Relaxed structures from a DFT study of gaseous WClBr4; name: tetrabromochlorotungsten

They can include metastable forms and fragments. An ion may have rearranged or come apart. Learned potentials proposed many of the starting structures.

The neutral form of WClBr4 (4 Br, 1 Cl and 1 W atoms, doublet), relaxed in ωB97X-D3(BJ):
6
pbc="F F F"
W -0.059 0.002 -0.049
Cl -1.759 0.005 -1.464
Br -1.21 -1.448 1.538
Br 0.081 1.656 1.665
Br 1.642 -1.66 -0.226
Br 1.305 1.445 -1.464

The cation of WClBr4 (4 Br, 1 Cl and 1 W atoms, charge +1, singlet), relaxed in ωB97X-D3(BJ):
6
pbc="F F F"
W -0.011 0.006 -0.004
Cl -1.925 0.944 -0.694
Br -1.051 -2.091 -0.049
Br -0.084 1.324 1.93
Br 2.009 -0.998 0.737
Br 1.062 0.814 -1.919

The anion of WClBr4 (4 Br, 1 Cl and 1 W atoms, charge -1, triplet), relaxed in ωB97X-D3(BJ):
6
pbc="F F F"
W -0.019 -0.001 -0.015
Cl -1.72 -0.063 -1.524
Br -1.347 -1.488 1.538
Br 0.049 1.718 1.688
Br 1.741 -1.659 -0.114
Br 1.295 1.492 -1.574
